Relaxed structures: Im-3m Cs(110) on P-3m1 La2O2S(01-11)

6 cells of Cs(110) on 5 of La2O2S(01-11), with [1-1-3] along [10-1-1]; the film is strained by +1.1% and −3.6% in the plane and +0.5% along its normal. The learned potential PET-MAD placed the film on the substrate, for up to three pairs of terminations. DFT then relaxed up to 6 Å on each side of the interface, with the rest of the substrate held and the rest of the film rigid, and the same atoms of each slab alone.

The interface (Cs18La60O60S30), relaxed in r2SCAN+rVV10:
168
Lattice="6.0636 7.7653 0 -14.1485 7.7653 0 0 0 43.2" pbc="T T F"
O -4.046 3.503 7.348
O -0.003 3.503 7.348
O -10.109 11.268 7.348
O -6.067 11.268 7.348
O -2.024 11.268 7.348
S -0.003 0.064 7.932
La -2.027 2.421 7.881
S -10.109 7.83 7.932
S -6.066 7.83 7.932
S -2.024 7.83 7.932
S 2.019 7.83 7.932
La -12.133 10.186 7.881
La -8.09 10.186 7.881
La -4.048 10.186 7.881
La -0.005 10.186 7.881
La -8.087 5.593 8.298
La -4.045 5.593 8.298
La -0.002 5.593 8.298
La 4.04 5.593 8.298
La -6.066 13.358 8.298
O -6.064 4.558 9.049
O -2.022 4.558 9.049
O 2.02 4.558 9.049
O -8.086 12.323 9.049
O -4.043 12.323 9.049
O -2.023 1.907 10.22
O -12.129 9.672 10.22
O -8.087 9.672 10.22
O -4.044 9.672 10.22
O -0.002 9.672 10.22
La -0.003 0.809 10.951
La -10.109 8.575 10.951
La -6.067 8.575 10.951
La -2.024 8.575 10.951
La 2.018 8.575 10.951
S -8.087 6.313 11.159
S -4.045 6.313 11.159
S -0.003 6.313 11.159
S 4.04 6.313 11.159
S -6.066 14.078 11.159
La -6.065 4.046 11.348
La -2.022 4.046 11.348
La 2.02 4.046 11.348
La -8.086 11.811 11.348
La -4.044 11.811 11.348
O -4.042 2.962 12.058
O 0 2.962 12.058
O -10.106 10.727 12.058
O -6.064 10.727 12.058
O -2.021 10.727 12.058
O 0 0.321 13.339
O -10.106 8.086 13.339
O -6.064 8.086 13.339
O -2.021 8.086 13.339
O 2.021 8.086 13.339
La -12.127 6.994 14.095
La -8.085 6.994 14.095
La -4.042 6.994 14.095
La 0 6.994 14.095
La 4.042 6.994 14.095
S -6.064 4.735 14.261
S -2.021 4.735 14.261
S 2.021 4.735 14.261
S -8.085 12.5 14.261
S -4.042 12.5 14.261
La -4.042 2.476 14.428
La 0 2.476 14.428
La -10.106 10.241 14.428
La -6.064 10.241 14.428
La -2.021 10.241 14.428
O -2.021 1.384 15.183
O -12.127 9.149 15.183
O -8.085 9.149 15.183
O -4.042 9.149 15.183
O 0 9.149 15.183
O -8.085 6.508 16.464
O -4.042 6.508 16.464
O 0 6.508 16.464
O 4.042 6.508 16.464
O -6.064 14.273 16.464
La -6.064 5.416 17.22
La -2.021 5.415 17.22
La 2.021 5.415 17.22
La -8.085 13.181 17.22
La -4.042 13.181 17.22
S -4.042 3.157 17.386
S 0 3.157 17.386
S -10.106 10.922 17.386
S -6.064 10.922 17.386
S -2.021 10.922 17.386
La -12.127 8.663 17.552
La -8.085 8.663 17.552
La -4.042 8.663 17.552
La 0 8.663 17.552
La 4.042 8.663 17.552
O -10.106 7.571 18.308
O -6.064 7.571 18.308
O -2.021 7.571 18.308
O 2.021 7.571 18.308
O -8.085 15.336 18.308
O -6.064 4.947 19.603
O -2.022 4.94 19.59
O 2.025 4.936 19.591
O -8.081 12.707 19.601
O -4.044 12.709 19.602
La -4.039 3.846 20.308
La -0.001 3.834 20.303
La -10.103 11.597 20.315
La -6.066 11.609 20.328
La -2.023 11.616 20.318
S -2.025 1.567 20.51
S -12.128 9.335 20.515
S -8.078 9.339 20.534
S -4.043 9.345 20.518
S 0.001 9.351 20.515
La -10.104 7.086 20.709
La -6.065 7.082 20.716
La -2.016 7.089 20.696
La 2.017 7.082 20.693
La -8.08 14.843 20.707
O -0.003 5.981 21.436
O 4.035 5.985 21.445
O -8.089 5.989 21.47
O -4.027 5.989 21.457
O -6.062 13.751 21.474
O -4.02 3.318 22.642
O -0.022 3.291 22.622
O -10.096 11.065 22.648
O -6.064 11.076 22.669
O -2.026 11.085 22.656
La -2.026 2.243 23.381
La -12.143 10.036 23.378
La -4.037 10.016 23.381
La -8.077 10.06 23.431
La 0.003 10.079 23.377
La 0.001 5.441 23.74
La 4.01 5.443 23.744
S -0.015 0.017 23.818
La -8.089 5.447 23.796
La -3.995 5.44 23.766
S -10.105 7.795 23.787
S -6.045 7.781 23.809
S -1.989 7.796 23.78
S 1.99 7.8 23.782
La -6.062 13.21 23.801
O 1.995 4.375 24.302
O -1.983 4.32 24.434
O -6.039 4.428 24.359
O -4.045 12.089 24.442
O -8.102 12.181 24.398
Cs 0.405 8.281 27.196
Cs -0.978 3.512 27.322
Cs -5.66 6.202 27.258
Cs -10.167 8.627 27.32
Cs -8.642 13.797 27.276
Cs -4.205 11.201 27.405
Cs 2.494 3.998 31.68
Cs -2.222 6.586 31.68
Cs -6.938 9.175 31.68
Cs 3.168 9.175 31.68
Cs -1.548 11.763 31.68
Cs -6.264 14.351 31.68
Cs -0.199 2.702 36.053
Cs -4.915 5.291 36.053
Cs -9.632 7.879 36.053
Cs 0.474 7.879 36.053
Cs -4.242 10.468 36.053
Cs -8.958 13.056 36.053

The strained slab of Im-3m Cs(110) alone (Cs18), relaxed in r2SCAN+rVV10:
18
Lattice="6.0636 7.7653 0 -14.1485 7.7653 0 0 0 22.4" pbc="T T F"
Cs -0.143 2.6 6.831
Cs -4.833 5.178 6.818
Cs -9.582 7.755 6.82
Cs 0.548 7.76 6.845
Cs -4.192 10.355 6.812
Cs -8.908 12.945 6.82
Cs 2.541 3.824 11.215
Cs -2.175 6.413 11.215
Cs -6.891 9.001 11.215
Cs 3.215 9.001 11.215
Cs -1.501 11.589 11.215
Cs -6.217 14.178 11.215
Cs -0.152 2.529 15.588
Cs -4.869 5.117 15.588
Cs -9.585 7.705 15.588
Cs 0.521 7.705 15.588
Cs -4.195 10.294 15.588
Cs -8.911 12.882 15.588
